Relaxed structures from a DFT study of gaseous InMe2(GeH3); name: (germyl)dimethylindium

They can include metastable forms and fragments. An ion may have rearranged or come apart. Learned potentials proposed many of the starting structures.

The neutral form of InMe2(GeH3) (2 C, 1 Ge, 9 H and 1 In atoms, singlet), relaxed in ωB97X-D3(BJ):
13
pbc="F F F"
In 0.183 0.051 0.043
C 1.52 0.738 -1.493
H 1.707 -0.064 -2.225
H 2.483 1.078 -1.085
H 1.059 1.576 -2.043
C 0.695 0.248 2.122
H 0.147 1.102 2.554
H 0.403 -0.649 2.69
H 1.771 0.427 2.264
Ge -2.094 -0.962 -0.604
H -3.236 0.056 -0.393
H -2.179 -1.405 -2.079
H -2.46 -2.195 0.249

The cation of InMe2(GeH3) (2 C, 1 Ge, 9 H and 1 In atoms, charge +1, doublet), relaxed in ωB97X-D3(BJ):
13
pbc="F F F"
In 0.665 0.249 0.173
C 1.419 0.645 -1.745
H 1.512 -0.299 -2.301
H 2.406 1.122 -1.66
H 0.73 1.313 -2.281
C 0.5 0.11 2.26
H -0.4 0.646 2.596
H 0.42 -0.948 2.549
H 1.39 0.554 2.728
Ge -1.948 -0.785 -0.532
H -2.732 0.507 -0.301
H -1.8 -1.227 -1.984
H -2.164 -1.887 0.5

The anion of InMe2(GeH3) (2 C, 1 Ge, 9 H and 1 In atoms, charge -1, doublet), relaxed in ωB97X-D3(BJ):
13
pbc="F F F"
In 0.754 0.06 0.49
C -0.419 -1.521 1.512
H -0.437 -1.359 2.603
H -0.005 -2.525 1.321
H -1.463 -1.507 1.148
C -0.242 2.017 0.807
H -0.255 2.287 1.877
H 0.265 2.827 0.256
H -1.289 1.966 0.455
Ge 0.758 -0.457 -2.098
H 1.539 0.561 -2.995
H 1.414 -1.814 -2.521
H -0.62 -0.535 -2.854

The neutral form of InMe(GeH3) (1 C, 1 Ge, 6 H and 1 In atoms, doublet), relaxed in ωB97X-D3(BJ):
9
pbc="F F F"
In -1.203 -0.214 -0.069
C -0.374 -0.271 -2.079
H -1.139 -0.448 -2.834
H 0.373 -1.067 -2.13
H 0.124 0.68 -2.285
Ge 0.324 0.258 1.992
H 1.8 0.567 1.668
H -0.221 1.451 2.797
H 0.316 -0.955 2.941

The cation of InMe(GeH3) (1 C, 1 Ge, 6 H and 1 In atoms, charge +1, singlet), relaxed in ωB97X-D3(BJ):
9
pbc="F F F"
In -0.129 0.104 -0.141
C -1.382 1.084 -1.505
H -0.799 1.407 -2.369
H -1.833 1.954 -1.025
H -2.168 0.401 -1.832
Ge 1.402 -1.099 1.526
H 2.386 -0.036 1.996
H 2.052 -2.219 0.724
H 0.473 -1.597 2.625

The anion of InMe(GeH3) (1 C, 1 Ge, 6 H and 1 In atoms, charge -1, singlet), relaxed in ωB97X-D3(BJ):
9
pbc="F F F"
In 0.253 -1.36 -1.3
C -1.683 -0.6 -0.382
H -1.656 -0.706 0.711
H -2.56 -1.136 -0.76
H -1.81 0.469 -0.598
Ge 1.623 0.465 0.247
H 1.172 1.97 0.133
H 1.477 0.255 1.802
H 3.184 0.643 0.147
